Relaxed crystal structures

Sc8Zr24Si (P4/mmm), no spin, relaxed in r2SCAN:
{"group": "P4/mmm", "cell": {"a": 9.198, "c": 9.124}, "sites": [["Si", "1a", 0, 0, 0], ["Sc", "2g", 0, 0, 0.2824], ["Sc", "4i", 0, 0.5, 0.2577], ["Sc", "2h", 0.5, 0.5, 0.2516], ["Zr", "4l", 0.2827, 0, 0], ["Zr", "4m", 0.2524, 0, 0.5], ["Zr", "4n", 0.255, 0.5, 0], ["Zr", "4o", 0.2574, 0.5, 0.5], ["Zr", "8r", 0.2471, 0.2471, 0.2479]]}

ScZr3 (Pm-3m), no spin, relaxed in r2SCAN:
{"group": "Pm-3m", "cell": {"a": 4.542}, "sites": [["Sc", "1a", 0, 0, 0], ["Zr", "3c", 0, 0.5, 0.5]]}

Sc8Zr24C (P4/mmm), no spin, relaxed in r2SCAN:
{"group": "P4/mmm", "cell": {"a": 9.185, "c": 9.003}, "sites": [["C", "1a", 0, 0, 0], ["Sc", "2g", 0, 0, 0.2523], ["Sc", "4i", 0, 0.5, 0.2471], ["Sc", "2h", 0.5, 0.5, 0.2513], ["Zr", "4l", 0.2453, 0, 0], ["Zr", "4m", 0.2503, 0, 0.5], ["Zr", "4n", 0.252, 0.5, 0], ["Zr", "4o", 0.235, 0.5, 0.5], ["Zr", "8r", 0.2586, 0.2586, 0.2565]]}

Sc16Zr48C (I4/mmm), no spin, relaxed in r2SCAN:
{"group": "I4/mmm", "cell": {"a": 12.901, "c": 18.123}, "sites": [["C", "2a", 0, 0, 0], ["Sc", "4e", 0, 0, 0.125], ["Sc", "4e", 0, 0, 0.3732], ["Sc", "8g", 0, 0.5, 0.1257], ["Sc", "16m", 0.2506, 0.2506, 0.1241], ["Zr", "16n", 0, 0.257, 0.1274], ["Zr", "16n", 0, 0.2518, 0.3742], ["Zr", "8h", 0.1232, 0.1232, 0], ["Zr", "8h", 0.3773, 0.3773, 0], ["Zr", "16l", 0.1248, 0.3772, 0], ["Zr", "16m", 0.1253, 0.1253, 0.2495], ["Zr", "16k", 0.1291, 0.6291, 0.25]]}

Sc16Zr48B (I4/mmm), no spin, relaxed in r2SCAN:
{"group": "I4/mmm", "cell": {"a": 12.888, "c": 18.198}, "sites": [["B", "2a", 0, 0, 0], ["Sc", "4e", 0, 0, 0.1288], ["Sc", "4e", 0, 0, 0.3737], ["Sc", "8g", 0, 0.5, 0.1255], ["Sc", "16m", 0.2505, 0.2505, 0.1249], ["Zr", "16n", 0, 0.2552, 0.1275], ["Zr", "16n", 0, 0.251, 0.3749], ["Zr", "8h", 0.1279, 0.1279, 0], ["Zr", "8h", 0.3766, 0.3766, 0], ["Zr", "16l", 0.1248, 0.3767, 0], ["Zr", "16m", 0.1253, 0.1253, 0.2503], ["Zr", "16k", 0.1269, 0.6269, 0.25]]}
